Relaxed structures from a DFT study of interstitial Li at the threading edge (a-type) dislocation in GaN (P63mc)

They can include metastable forms and reference structures, such as a clean host or a free molecule. Learned potentials proposed many of the starting structures, and made any amorphous part.

The defect in the perfect supercell (Ga336LiN336, charge +1), relaxed in r2SCAN:
673
Lattice="17.5099 -19.2996 0 20.6935 19.2996 0 0 0 10.3674" pbc="T T T"
Ga 22.308 -14.707 0.004
Ga 15.91 -9.17 0.004
Ga 19.11 -9.169 0.004
Ga 3.197 1.82 0.004
Ga 35.006 1.82 0.004
Ga 33.406 4.592 0.004
Ga 15.85 -14.744 0.062
Ga 19.17 -14.744 0.062
Ga 17.51 -11.868 0.062
N 11.142 -11.947 1.949
N 23.878 -11.947 1.948
N 9.551 -9.191 1.948
N 12.734 -9.19 1.949
N 22.286 -9.19 1.948
N 25.469 -9.19 1.948
N 7.959 -6.434 1.947
N 11.142 -6.433 1.948
N 14.326 -6.432 1.95
N 20.694 -6.432 1.95
N 23.878 -6.433 1.948
N 27.061 -6.433 1.947
N 30.245 -6.434 1.946
N 6.367 -3.677 1.948
N 9.551 -3.676 1.948
N 12.734 -3.676 1.948
N 15.918 -3.675 1.948
N 19.102 -3.676 1.948
N 22.286 -3.675 1.947
N 25.469 -3.676 1.947
N 28.653 -3.677 1.947
N 31.836 -3.677 1.947
N 1.592 -0.92 1.949
N 4.776 -0.92 1.95
N 7.959 -0.919 1.949
N 11.143 -0.919 1.948
N 14.326 -0.919 1.947
N 17.51 -0.919 1.947
N 20.694 -0.919 1.946
N 23.877 -0.919 1.946
N 27.061 -0.919 1.947
N 30.244 -0.92 1.948
N 33.427 -0.921 1.949
N 36.612 -0.92 1.948
N 9.552 1.838 1.948
N 12.735 1.838 1.947
N 15.918 1.838 1.946
N 19.102 1.838 1.946
N 22.285 1.838 1.946
N 25.469 1.838 1.946
N 28.652 1.838 1.948
N 7.961 4.595 1.95
N 11.144 4.595 1.947
N 14.327 4.595 1.946
N 17.51 4.595 1.946
N 20.694 4.595 1.945
N 23.877 4.595 1.946
N 27.06 4.595 1.947
N 30.243 4.595 1.95
N 9.552 7.352 1.947
N 12.735 7.352 1.946
N 15.918 7.352 1.946
N 19.102 7.352 1.945
N 22.285 7.352 1.946
N 25.468 7.352 1.946
N 28.652 7.352 1.948
N 11.143 10.109 1.946
N 14.327 10.109 1.946
N 17.51 10.109 1.946
N 20.694 10.109 1.946
N 23.877 10.109 1.946
N 27.06 10.109 1.947
N 15.918 12.866 1.946
N 19.102 12.866 1.946
N 22.285 12.866 1.946
N 25.469 12.866 1.947
N 17.51 15.623 1.947
N 20.694 15.623 1.947
N 23.877 15.623 1.948
N 17.51 -17.456 1.95
N 15.913 -14.708 1.985
N 19.107 -14.708 1.986
N 22.287 -14.707 1.955
N 14.332 -11.95 1.95
N 20.689 -11.95 1.95
N 17.51 -11.941 1.985
N 15.919 -9.188 1.956
N 19.101 -9.188 1.955
N 17.51 -6.432 1.952
N 3.186 1.837 1.955
N 6.368 1.837 1.952
N 31.835 1.837 1.951
N 35.017 1.837 1.955
N 33.426 4.593 1.955
Ga 14.308 -15.635 2.611
Ga 17.51 -15.632 2.611
Ga 20.712 -15.634 2.611
Ga 12.726 -12.867 2.586
Ga 15.911 -12.862 2.611
Ga 19.109 -12.862 2.611
Ga 22.294 -12.867 2.586
Ga 11.138 -10.107 2.587
Ga 14.323 -10.102 2.586
Ga 17.51 -10.088 2.611
Ga 20.697 -10.102 2.586
Ga 23.882 -10.107 2.587
Ga 27.064 -10.109 2.586
Ga 9.549 -7.351 2.586
Ga 25.471 -7.35 2.586
Ga 28.654 -7.352 2.585
Ga 12.732 -7.348 2.587
Ga 15.917 -7.342 2.592
Ga 19.104 -7.342 2.592
Ga 22.288 -7.347 2.587
Ga 4.776 -4.598 2.586
Ga 7.96 -4.596 2.586
Ga 11.142 -4.593 2.586
Ga 14.326 -4.59 2.587
Ga 17.51 -4.589 2.588
Ga 20.695 -4.59 2.587
Ga 23.878 -4.593 2.586
Ga 27.061 -4.595 2.585
Ga 30.243 -4.597 2.585
Ga 3.186 -1.843 2.587
Ga 6.371 -1.841 2.587
Ga 9.553 -1.838 2.587
Ga 12.735 -1.836 2.586
Ga 15.919 -1.835 2.586
Ga 19.102 -1.835 2.586
Ga 22.286 -1.836 2.585
Ga 25.468 -1.837 2.585
Ga 28.65 -1.839 2.586
Ga 31.833 -1.842 2.587
Ga 35.017 -1.843 2.587
Ga 1.597 0.912 2.586
Ga 4.783 0.912 2.592
Ga 7.964 0.917 2.588
Ga 11.146 0.919 2.586
Ga 14.328 0.92 2.585
Ga 17.511 0.921 2.585
Ga 20.693 0.921 2.585
Ga 23.876 0.92 2.585
Ga 27.058 0.918 2.586
Ga 30.239 0.916 2.588
Ga 33.42 0.912 2.592
Ga 36.607 0.912 2.586
Ga 6.377 3.673 2.592
Ga 9.556 3.675 2.587
Ga 12.737 3.676 2.585
Ga 15.919 3.677 2.584
Ga 19.102 3.677 2.584
Ga 22.284 3.676 2.584
Ga 25.466 3.676 2.585
Ga 28.647 3.675 2.587
Ga 31.826 3.673 2.592
Ga 7.965 6.433 2.587
Ga 11.146 6.433 2.586
Ga 14.328 6.433 2.584
Ga 17.511 6.433 2.584
Ga 20.693 6.433 2.584
Ga 23.875 6.433 2.584
Ga 27.057 6.433 2.586
Ga 30.239 6.433 2.587
Ga 12.736 9.19 2.585
Ga 15.919 9.189 2.584
Ga 19.102 9.189 2.584
Ga 22.285 9.189 2.584
Ga 25.467 9.19 2.585
Ga 28.649 9.191 2.586
Ga 14.326 11.946 2.585
Ga 17.51 11.945 2.585
Ga 20.693 11.945 2.585
Ga 23.877 11.945 2.585
Ga 27.06 11.946 2.586
Ga 15.917 14.701 2.585
Ga 19.101 14.701 2.586
Ga 22.285 14.701 2.586
Ga 20.693 17.456 2.587
N 12.728 -12.868 4.539
N 22.292 -12.868 4.539
N 11.142 -10.109 4.541
N 14.324 -10.102 4.539
N 20.696 -10.102 4.538
N 23.879 -10.109 4.54
N 27.062 -10.109 4.539
N 9.551 -7.352 4.54
N 15.918 -7.351 4.545
N 19.102 -7.351 4.545
N 25.469 -7.352 4.539
N 28.653 -7.352 4.538
N 12.734 -7.349 4.54
N 22.286 -7.349 4.54
N 4.776 -4.596 4.539
N 7.96 -4.595 4.539
N 11.143 -4.594 4.54
N 14.326 -4.594 4.54
N 17.51 -4.594 4.541
N 20.694 -4.594 4.54
N 23.877 -4.594 4.539
N 27.061 -4.595 4.538
N 30.244 -4.596 4.538
N 3.186 -1.841 4.54
N 6.368 -1.839 4.54
N 9.552 -1.838 4.54
N 12.735 -1.837 4.539
N 15.918 -1.837 4.539
N 19.102 -1.837 4.539
N 22.285 -1.837 4.538
N 25.469 -1.838 4.538
N 28.652 -1.838 4.539
N 31.835 -1.839 4.54
N 35.018 -1.841 4.54
N 1.597 0.914 4.539
N 4.777 0.918 4.545
N 7.96 0.919 4.541
N 11.143 0.919 4.539
N 14.327 0.919 4.538
N 17.51 0.919 4.538
N 20.693 0.919 4.538
N 23.877 0.919 4.538
N 27.06 0.919 4.539
N 30.243 0.918 4.541
N 33.427 0.918 4.544
N 36.607 0.914 4.538
N 6.369 3.676 4.545
N 9.552 3.676 4.54
N 12.735 3.676 4.538
N 15.919 3.676 4.538
N 19.102 3.676 4.537
N 22.285 3.676 4.537
N 25.468 3.676 4.538
N 28.651 3.676 4.54
N 31.835 3.675 4.545
N 7.962 6.433 4.54
N 11.144 6.433 4.538
N 14.327 6.433 4.538
N 17.51 6.433 4.537
N 20.693 6.433 4.537
N 23.877 6.433 4.538
N 27.059 6.433 4.538
N 30.241 6.432 4.54
N 12.735 9.19 4.538
N 15.918 9.19 4.537
N 19.102 9.19 4.537
N 22.285 9.19 4.537
N 25.469 9.19 4.538
N 28.652 9.19 4.539
N 14.326 11.947 4.538
N 17.51 11.947 4.538
N 20.694 11.947 4.538
N 23.877 11.947 4.538
N 27.061 11.947 4.539
N 15.917 14.703 4.538
N 19.101 14.703 4.539
N 22.286 14.703 4.539
N 20.694 17.46 4.54
N 14.325 -15.625 4.559
N 17.51 -15.628 4.564
N 20.695 -15.625 4.559
N 15.914 -12.864 4.564
N 19.106 -12.864 4.564
N 17.51 -10.107 4.559
Ga 17.51 -17.489 5.162
Ga 15.913 -14.708 5.188
Ga 19.107 -14.707 5.189
Ga 22.295 -14.704 5.186
Ga 11.131 -11.945 5.178
Ga 14.303 -11.934 5.162
Ga 17.51 -11.941 5.189
Ga 20.717 -11.934 5.162
Ga 23.889 -11.944 5.178
Ga 9.546 -9.188 5.178
Ga 12.727 -9.182 5.178
Ga 15.913 -9.182 5.186
Ga 19.107 -9.182 5.186
Ga 22.294 -9.182 5.178
Ga 25.475 -9.187 5.178
Ga 7.957 -6.433 5.178
Ga 11.139 -6.429 5.178
Ga 14.324 -6.428 5.18
Ga 17.51 -6.427 5.181
Ga 20.697 -6.427 5.18
Ga 23.881 -6.429 5.178
Ga 27.063 -6.432 5.177
Ga 30.245 -6.434 5.177
Ga 6.368 -3.679 5.178
Ga 9.55 -3.675 5.178
Ga 12.734 -3.673 5.178
Ga 15.918 -3.672 5.179
Ga 19.103 -3.672 5.179
Ga 22.287 -3.673 5.178
Ga 25.47 -3.674 5.177
Ga 28.652 -3.677 5.177
Ga 31.835 -3.679 5.178
Ga 1.595 -0.93 5.178
Ga 4.778 -0.924 5.18
Ga 7.961 -0.92 5.179
Ga 11.144 -0.918 5.178
Ga 14.327 -0.917 5.178
Ga 17.511 -0.917 5.177
Ga 20.694 -0.917 5.177
Ga 23.877 -0.918 5.177
Ga 27.06 -0.919 5.177
Ga 30.242 -0.921 5.178
Ga 33.425 -0.925 5.18
Ga 36.608 -0.931 5.178
Ga 3.188 1.829 5.186
Ga 6.372 1.835 5.181
Ga 9.555 1.838 5.179
Ga 12.737 1.839 5.177
Ga 15.919 1.839 5.177
Ga 19.102 1.839 5.176
Ga 22.285 1.839 5.176
Ga 25.467 1.838 5.177
Ga 28.649 1.837 5.178
Ga 31.831 1.835 5.181
Ga 35.015 1.829 5.185
Ga 7.966 4.595 5.18
Ga 11.147 4.595 5.178
Ga 14.329 4.595 5.176
Ga 17.511 4.595 5.176
Ga 20.693 4.595 5.176
Ga 23.875 4.595 5.176
Ga 27.057 4.595 5.178
Ga 30.238 4.595 5.18
Ga 33.418 4.595 5.186
Ga 9.557 7.353 5.178
Ga 12.738 7.352 5.177
Ga 15.919 7.352 5.176
Ga 19.102 7.352 5.176
Ga 22.284 7.352 5.176
Ga 25.466 7.352 5.177
Ga 28.646 7.353 5.178
Ga 11.146 10.11 5.177
Ga 14.328 10.108 5.176
Ga 17.51 10.108 5.176
Ga 20.693 10.107 5.176
Ga 23.876 10.108 5.176
Ga 27.058 10.109 5.177
Ga 15.918 12.864 5.177
Ga 19.101 12.863 5.177
Ga 22.285 12.863 5.177
Ga 25.468 12.864 5.177
Ga 17.508 15.617 5.178
Ga 20.693 15.617 5.178
Ga 23.878 15.618 5.178
N 17.51 -17.516 7.118
N 22.284 -14.703 7.14
N 11.132 -11.945 7.132
N 14.279 -11.92 7.118
N 20.741 -11.92 7.118
N 23.889 -11.945 7.132
N 9.548 -9.189 7.131
N 12.727 -9.182 7.132
N 15.917 -9.192 7.14
N 19.103 -9.192 7.14
N 22.294 -9.182 7.132
N 25.472 -9.188 7.131
N 7.958 -6.433 7.131
N 11.14 -6.43 7.132
N 14.326 -6.432 7.133
N 17.51 -6.433 7.135
N 20.695 -6.432 7.133
N 23.88 -6.43 7.131
N 27.062 -6.433 7.13
N 30.245 -6.434 7.13
N 6.367 -3.677 7.131
N 9.55 -3.675 7.131
N 12.734 -3.675 7.132
N 15.918 -3.676 7.132
N 19.102 -3.676 7.132
N 22.286 -3.675 7.131
N 25.47 -3.675 7.13
N 28.653 -3.676 7.13
N 31.836 -3.677 7.131
N 1.595 -0.93 7.132
N 4.776 -0.92 7.133
N 7.959 -0.919 7.132
N 11.143 -0.919 7.131
N 14.326 -0.919 7.131
N 17.51 -0.919 7.13
N 20.694 -0.919 7.13
N 23.877 -0.919 7.13
N 27.061 -0.919 7.13
N 30.244 -0.919 7.132
N 33.428 -0.92 7.133
N 36.608 -0.93 7.132
N 3.182 1.838 7.14
N 6.368 1.838 7.135
N 9.551 1.838 7.132
N 12.735 1.838 7.13
N 15.918 1.838 7.13
N 19.102 1.838 7.13
N 22.285 1.838 7.13
N 25.469 1.838 7.13
N 28.652 1.838 7.132
N 31.836 1.838 7.134
N 35.022 1.838 7.14
N 7.96 4.595 7.133
N 11.144 4.595 7.131
N 14.327 4.595 7.13
N 17.51 4.595 7.129
N 20.694 4.595 7.129
N 23.877 4.595 7.13
N 27.06 4.595 7.131
N 30.243 4.595 7.133
N 33.429 4.597 7.14
N 9.555 7.353 7.131
N 12.736 7.352 7.13
N 15.919 7.352 7.129
N 19.102 7.352 7.129
N 22.285 7.352 7.129
N 25.467 7.352 7.13
N 28.648 7.353 7.131
N 11.144 10.11 7.13
N 14.327 10.109 7.13
N 17.51 10.109 7.129
N 20.693 10.108 7.129
N 23.877 10.109 7.13
N 27.059 10.109 7.13
N 15.918 12.865 7.13
N 19.102 12.865 7.13
N 22.285 12.865 7.13
N 25.469 12.865 7.13
N 17.509 15.619 7.131
N 20.694 15.62 7.131
N 23.878 15.619 7.131
N 15.93 -14.697 7.159
N 19.089 -14.697 7.159
N 17.51 -11.962 7.159
Ga 17.51 -15.723 7.708
Ga 15.832 -12.817 7.707
Ga 19.188 -12.816 7.708
Ga 14.318 -15.629 7.78
Ga 20.702 -15.628 7.78
Ga 12.704 -12.867 7.776
Ga 22.316 -12.867 7.776
Ga 11.134 -10.105 7.771
Ga 14.312 -10.083 7.776
Ga 17.51 -10.1 7.78
Ga 20.709 -10.082 7.776
Ga 23.886 -10.104 7.771
Ga 27.066 -10.108 7.769
Ga 28.654 -7.352 7.769
Ga 9.548 -7.35 7.77
Ga 12.729 -7.342 7.772
Ga 15.917 -7.343 7.773
Ga 19.103 -7.343 7.773
Ga 22.291 -7.342 7.771
Ga 25.473 -7.349 7.77
Ga 4.777 -4.599 7.77
Ga 7.959 -4.595 7.77
Ga 11.142 -4.591 7.77
Ga 14.326 -4.59 7.771
Ga 17.51 -4.589 7.771
Ga 20.695 -4.59 7.77
Ga 23.879 -4.591 7.77
Ga 27.061 -4.594 7.769
Ga 30.243 -4.597 7.769
Ga 3.189 -1.849 7.772
Ga 6.371 -1.841 7.771
Ga 9.553 -1.838 7.77
Ga 12.736 -1.836 7.77
Ga 15.919 -1.835 7.77
Ga 19.102 -1.835 7.769
Ga 22.286 -1.835 7.769
Ga 25.468 -1.837 7.769
Ga 28.651 -1.839 7.769
Ga 31.832 -1.842 7.77
Ga 35.014 -1.849 7.771
Ga 1.608 0.892 7.776
Ga 4.783 0.914 7.773
Ga 7.964 0.917 7.772
Ga 11.146 0.919 7.77
Ga 14.328 0.92 7.769
Ga 17.511 0.921 7.769
Ga 20.693 0.921 7.768
Ga 23.876 0.92 7.769
Ga 27.058 0.918 7.769
Ga 30.239 0.916 7.771
Ga 33.421 0.913 7.773
Ga 36.596 0.892 7.776
Ga 6.376 3.673 7.773
Ga 9.556 3.675 7.77
Ga 12.738 3.676 7.769
Ga 15.92 3.677 7.768
Ga 19.102 3.677 7.768
Ga 22.284 3.676 7.768
Ga 25.466 3.676 7.769
Ga 28.647 3.675 7.77
Ga 31.827 3.672 7.773
Ga 7.971 6.433 7.771
Ga 11.148 6.433 7.769
Ga 14.329 6.433 7.768
Ga 17.511 6.433 7.768
Ga 20.693 6.433 7.768
Ga 23.875 6.433 7.768
Ga 27.055 6.433 7.769
Ga 30.232 6.433 7.771
Ga 12.737 9.19 7.769
Ga 15.919 9.189 7.768
Ga 19.101 9.189 7.768
Ga 22.284 9.189 7.768
Ga 25.467 9.189 7.769
Ga 28.648 9.191 7.77
Ga 14.326 11.945 7.769
Ga 17.509 11.945 7.768
Ga 20.693 11.944 7.769
Ga 23.877 11.945 7.769
Ga 27.06 11.946 7.769
Ga 15.916 14.7 7.769
Ga 19.1 14.699 7.769
Ga 22.286 14.699 7.77
Ga 20.693 17.451 7.771
Li 17.51 -13.785 8.987
N 14.305 -15.636 9.734
N 17.51 -15.589 9.716
N 20.715 -15.636 9.734
N 12.741 -12.869 9.728
N 15.948 -12.884 9.716
N 19.072 -12.884 9.716
N 22.279 -12.869 9.728
N 11.144 -10.11 9.724
N 14.332 -10.114 9.728
N 17.51 -10.085 9.734
N 20.688 -10.114 9.728
N 23.876 -10.11 9.723
N 27.061 -10.11 9.723
N 9.552 -7.353 9.723
N 12.736 -7.353 9.725
N 22.284 -7.353 9.725
N 25.469 -7.353 9.723
N 28.652 -7.353 9.722
N 15.917 -7.345 9.726
N 19.103 -7.345 9.726
N 4.776 -4.595 9.723
N 7.96 -4.596 9.723
N 11.143 -4.595 9.724
N 14.326 -4.593 9.724
N 17.51 -4.593 9.725
N 20.694 -4.593 9.723
N 23.877 -4.595 9.723
N 27.06 -4.596 9.722
N 30.244 -4.596 9.722
N 3.183 -1.837 9.725
N 6.369 -1.84 9.724
N 9.552 -1.839 9.723
N 12.735 -1.837 9.723
N 15.918 -1.837 9.723
N 19.102 -1.837 9.723
N 22.285 -1.837 9.722
N 25.468 -1.838 9.722
N 28.652 -1.839 9.723
N 31.834 -1.84 9.723
N 35.02 -1.837 9.725
N 1.591 0.926 9.728
N 4.781 0.914 9.726
N 7.961 0.918 9.725
N 11.144 0.919 9.723
N 14.327 0.919 9.722
N 17.51 0.92 9.722
N 20.694 0.92 9.722
N 23.877 0.919 9.722
N 27.06 0.919 9.723
N 30.242 0.918 9.724
N 33.422 0.914 9.726
N 36.613 0.926 9.728
N 6.374 3.674 9.726
N 9.554 3.675 9.723
N 12.736 3.676 9.722
N 15.919 3.676 9.721
N 19.102 3.676 9.721
N 22.285 3.676 9.721
N 25.468 3.676 9.722
N 28.65 3.675 9.723
N 31.829 3.674 9.726
N 7.958 6.433 9.725
N 11.143 6.433 9.723
N 14.327 6.433 9.721
N 17.51 6.433 9.721
N 20.694 6.433 9.721
N 23.877 6.433 9.721
N 27.061 6.433 9.723
N 30.246 6.433 9.725
N 12.735 9.19 9.722
N 15.918 9.19 9.721
N 19.102 9.19 9.721
N 22.285 9.19 9.721
N 25.469 9.19 9.722
N 28.653 9.19 9.723
N 14.326 11.947 9.722
N 17.51 11.947 9.722
N 20.694 11.947 9.722
N 23.877 11.947 9.722
N 27.061 11.947 9.723
N 15.918 14.704 9.723
N 19.102 14.704 9.723
N 22.285 14.704 9.723
N 20.694 17.462 9.723
Ga 17.51 -17.46 10.365
Ga 11.138 -11.945 10.364
Ga 14.328 -11.949 10.365
Ga 20.692 -11.948 10.365
Ga 23.882 -11.944 10.364
Ga 9.547 -9.189 10.362
Ga 12.73 -9.188 10.365
Ga 22.291 -9.187 10.364
Ga 25.473 -9.188 10.362
Ga 7.958 -6.434 10.362
Ga 11.14 -6.431 10.363
Ga 14.322 -6.425 10.364
Ga 17.51 -6.424 10.366
Ga 20.698 -6.425 10.364
Ga 23.88 -6.431 10.362
Ga 27.062 -6.433 10.361
Ga 30.245 -6.435 10.361
Ga 6.368 -3.679 10.362
Ga 9.551 -3.676 10.362
Ga 12.733 -3.673 10.362
Ga 15.918 -3.671 10.363
Ga 19.103 -3.671 10.362
Ga 22.287 -3.672 10.362
Ga 25.47 -3.675 10.361
Ga 28.652 -3.677 10.361
Ga 31.834 -3.68 10.361
Ga 1.591 -0.925 10.364
Ga 4.78 -0.927 10.364
Ga 7.962 -0.921 10.363
Ga 11.144 -0.918 10.362
Ga 14.327 -0.917 10.361
Ga 17.511 -0.916 10.361
Ga 20.694 -0.917 10.361
Ga 23.877 -0.918 10.361
Ga 27.059 -0.919 10.361
Ga 30.241 -0.922 10.362
Ga 33.423 -0.927 10.364
Ga 36.612 -0.925 10.364
Ga 6.375 1.834 10.366
Ga 9.555 1.837 10.363
Ga 12.737 1.839 10.361
Ga 15.919 1.839 10.36
Ga 19.102 1.839 10.36
Ga 22.285 1.839 10.36
Ga 25.467 1.838 10.361
Ga 28.648 1.837 10.362
Ga 31.828 1.833 10.366
Ga 7.969 4.595 10.364
Ga 11.147 4.595 10.362
Ga 14.329 4.596 10.36
Ga 17.511 4.596 10.36
Ga 20.693 4.595 10.36
Ga 23.875 4.595 10.36
Ga 27.056 4.595 10.361
Ga 30.235 4.595 10.364
Ga 9.555 7.353 10.362
Ga 12.737 7.353 10.36
Ga 15.919 7.352 10.36
Ga 19.102 7.352 10.36
Ga 22.284 7.352 10.36
Ga 25.467 7.352 10.361
Ga 28.649 7.353 10.362
Ga 11.145 10.11 10.361
Ga 14.328 10.108 10.36
Ga 17.51 10.108 10.36
Ga 20.693 10.108 10.36
Ga 23.876 10.108 10.36
Ga 27.058 10.109 10.361
Ga 15.918 12.864 10.36
Ga 19.101 12.863 10.36
Ga 22.285 12.864 10.361
Ga 25.468 12.864 10.361
Ga 17.509 15.619 10.362
Ga 20.693 15.619 10.362
Ga 23.877 15.62 10.362
